Relaxed crystal structures

Li2FeGeO4 (Pmn21), relaxed in r2SCAN+U:
{"group": "Pmn2_1", "cell": {"a": 6.437, "b": 5.41, "c": 5.007}, "sites": [["Li", "4b", 0.2503, 0.3317, 0.99], ["Fe", "2a", 0.5, 0.8146, 0.983], ["Ge", "2a", 0, 0.8324, -0.0019], ["O", "4b", 0.2243, 0.6787, 0.8826], ["O", "2a", 0, 0.1441, 0.8941], ["O", "2a", 0.5, 0.1742, 0.8497]]}

Li2FeTiO4 (Cm), relaxed in r2SCAN+U:
{"group": "Cm", "cell": {"a": 9.763, "b": 3.953, "c": 4.226, "beta": 115.3}, "sites": [["Li", "2a", 0, 0, 0], ["Li", "2a", 0.2917, 0, 0.8157], ["Fe", "2a", 0.5105, 0, 0.5083], ["Ti", "2a", 0.7432, 0, 0.2902], ["O", "2a", 0.249, 0, 0.2542], ["O", "2a", 0.5258, 0, 0.0214], ["O", "2a", 0.7526, 0, 0.741], ["O", "2a", 0.9641, 0, 0.4576]]}

Li9Fe5O14 (C2/m), relaxed in r2SCAN+U:
{"group": "C2/m", "cell": {"a": 5.068, "b": 20.109, "c": 5.096, "beta": 111.05}, "sites": [["Fe", "2a", 0, 0, 0], ["Li", "4g", 0, 0.1421, 0], ["Fe", "4g", 0, 0.2854, 0], ["Fe", "4g", 0, 0.428, 0], ["Li", "2d", 0, 0.5, 0.5], ["Li", "4h", 0, 0.0684, 0.5], ["Li", "4h", 0, 0.2114, 0.5], ["Li", "4h", 0, 0.3592, 0.5], ["O", "4i", 0.7466, 0, 0.2414], ["O", "8j", 0.2386, 0.0671, 0.2227], ["O", "8j", 0.2479, 0.2205, 0.2191], ["O", "8j", 0.2147, 0.3519, 0.2367]]}

Li9Fe5O14 (C2), relaxed in r2SCAN+U:
{"group": "C2", "cell": {"a": 5.058, "b": 20.123, "c": 5.095, "beta": 110.94}, "sites": [["Fe", "2a", 0, 0, 0], ["Fe", "2a", 0, 0.2842, 0], ["Fe", "2a", 0, 0.7135, 0], ["Fe", "2a", 0, 0.4276, 0], ["Fe", "2a", 0, 0.5717, 0], ["Li", "2a", 0, 0.1425, 0], ["Li", "2a", 0, 0.8585, 0], ["Li", "2b", 0, 0.4998, 0.5], ["Li", "2b", 0, 0.0684, 0.5], ["Li", "2b", 0, 0.9314, 0.5], ["Li", "2b", 0, 0.212, 0.5], ["Li", "2b", 0, 0.7893, 0.5], ["Li", "2b", 0, 0.3585, 0.5], ["Li", "2b", 0, 0.6406, 0.5], ["O", "4c", 0.7464, -0.0003, 0.2415], ["O", "4c", 0.2389, 0.0673, 0.2229], ["O", "4c", 0.2382, 0.9331, 0.2232], ["O", "4c", 0.2385, 0.2216, 0.2302], ["O", "4c", 0.2574, 0.7808, 0.2096], ["O", "4c", 0.2161, 0.3518, 0.2357], ["O", "4c", 0.2149, 0.6479, 0.2357]]}

Li9Fe5O14 (P-1), relaxed in r2SCAN+U:
{"group": "P-1", "cell": {"a": 4.957, "b": 5.04, "c": 10.024, "alpha": 98.93, "beta": 101.13, "gamma": 98.1}, "sites": [["Fe", "1a", 0, 0, 0], ["Fe", "2i", 0.7013, 0.8541, 0.2106], ["Fe", "2i", 0.1383, 0.5673, 0.6424], ["Li", "2i", 0.4216, 0.7165, 0.4326], ["Li", "2i", 0.8592, 0.4342, 0.8618], ["Li", "2i", 0.5662, 0.2753, 0.0698], ["Li", "2i", 0.2968, 0.1569, 0.2845], ["Li", "1b", 0, 0, 0.5], ["O", "2i", 0.3462, 0.9197, 0.1057], ["O", "2i", 0.0433, 0.7489, 0.3184], ["O", "2i", 0.8085, 0.6333, 0.5417], ["O", "2i", 0.4633, 0.4897, 0.7435], ["O", "2i", 0.2008, 0.3143, 0.9658], ["O", "2i", 0.9314, 0.1935, 0.1681], ["O", "2i", 0.6633, 0.0984, 0.3797]]}

Li9Fe5O14 (P1), relaxed in r2SCAN+U:
{"group": "P1", "cell": {"a": 5.079, "b": 5.781, "c": 9.07, "alpha": 71.98, "beta": 79.31, "gamma": 71.63}, "sites": [["Li", "1a", 0, 0, 0], ["Li", "1a", 0.0055, 0.4947, 0.0004], ["Li", "1a", 0.2865, 0.2127, 0.4231], ["Li", "1a", 0.5741, 0.9234, 0.8596], ["Li", "1a", 0.5952, 0.4217, 0.8541], ["Li", "1a", 0.7242, 0.2779, 0.5687], ["Li", "1a", 0.7339, 0.785, 0.5648], ["Li", "1a", 0.853, 0.6422, 0.2815], ["Li", "1a", 0.8588, 0.1591, 0.2866], ["Fe", "1a", 0.1592, 0.3485, 0.7173], ["Fe", "1a", 0.1588, 0.8492, 0.7221], ["Fe", "1a", 0.2838, 0.7127, 0.4233], ["Fe", "1a", 0.4274, 0.5723, 0.1315], ["Fe", "1a", 0.4284, 0.0773, 0.1319], ["O", "1a", 0.0285, 0.9718, 0.5007], ["O", "1a", 0.0351, 0.512, 0.495], ["O", "1a", 0.159, 0.8348, 0.2037], ["O", "1a", 0.1677, 0.3379, 0.2023], ["O", "1a", 0.2998, 0.7074, 0.9303], ["O", "1a", 0.3009, 0.2071, 0.9342], ["O", "1a", 0.417, 0.0783, 0.6525], ["O", "1a", 0.4213, 0.5542, 0.6459], ["O", "1a", 0.5358, 0.9159, 0.3479], ["O", "1a", 0.5483, 0.4536, 0.344], ["O", "1a", 0.6889, 0.8091, 0.0714], ["O", "1a", 0.6919, 0.3037, 0.0808], ["O", "1a", 0.9038, 0.1548, 0.7742], ["O", "1a", 0.905, 0.6214, 0.7793]]}

Li9Fe5O14 (P-1), relaxed in r2SCAN+U:
{"group": "P-1", "cell": {"a": 4.895, "b": 5.033, "c": 10.028, "alpha": 97.6, "beta": 101.81, "gamma": 98.03}, "sites": [["Fe", "1a", 0, 0, 0], ["Fe", "2i", 0.7094, 0.8489, 0.2109], ["Fe", "2i", 0.4198, 0.707, 0.4214], ["Li", "2i", 0.1383, 0.5748, 0.6447], ["Li", "2i", 0.8524, 0.4407, 0.8644], ["Li", "2i", 0.568, 0.2806, 0.0734], ["Li", "2i", 0.2936, 0.1479, 0.2788], ["Li", "1b", 0, 0, 0.5], ["O", "2i", 0.3512, 0.9268, 0.1047], ["O", "2i", 0.0809, 0.7765, 0.3279], ["O", "2i", 0.7517, 0.619, 0.5338], ["O", "2i", 0.4825, 0.4805, 0.7495], ["O", "2i", 0.1947, 0.319, 0.9629], ["O", "2i", 0.9282, 0.1793, 0.1637], ["O", "2i", 0.6321, 0.0392, 0.3921]]}

Li9Fe5O14 (P1), relaxed in r2SCAN+U:
{"group": "P1", "cell": {"a": 5.036, "b": 5.365, "c": 11.401, "alpha": 102.8, "beta": 90.83, "gamma": 90.29}, "sites": [["Li", "1a", 0, 0, 0], ["Li", "1a", 0.0019, 0.4041, 0.8589], ["Li", "1a", 0.4752, 0.444, 0.2811], ["Li", "1a", 0.4784, 0.8978, 0.1401], ["Li", "1a", 0.4934, 0.1502, 0.7234], ["Li", "1a", 0.4967, 0.7438, 0.8626], ["Li", "1a", 0.9723, 0.6659, 0.4295], ["Li", "1a", 0.9783, 0.2356, 0.5752], ["Li", "1a", 0.9872, 0.5621, 0.1462], ["Fe", "1a", 0.4722, 0.0052, 0.4305], ["Fe", "1a", 0.4765, 0.5715, 0.5728], ["Fe", "1a", 0.4911, 0.3266, 0.0029], ["Fe", "1a", 0.9755, 0.1163, 0.2837], ["Fe", "1a", 0.9891, 0.8258, 0.7206], ["O", "1a", 0.0872, 0.4231, 0.2834], ["O", "1a", 0.0942, 0.9203, 0.1528], ["O", "1a", 0.0983, 0.0115, 0.4217], ["O", "1a", 0.1042, 0.133, 0.723], ["O", "1a", 0.1035, 0.5892, 0.5836], ["O", "1a", 0.1082, 0.7585, 0.8536], ["O", "1a", 0.1527, 0.3502, 0.0088], ["O", "1a", 0.5817, 0.5448, 0.1321], ["O", "1a", 0.5818, 0.6763, 0.4344], ["O", "1a", 0.5869, 0.2396, 0.5696], ["O", "1a", 0.6069, 0.0231, 0.9958], ["O", "1a", 0.609, 0.1037, 0.2952], ["O", "1a", 0.6125, 0.3891, 0.8721], ["O", "1a", 0.6222, 0.7963, 0.7083]]}
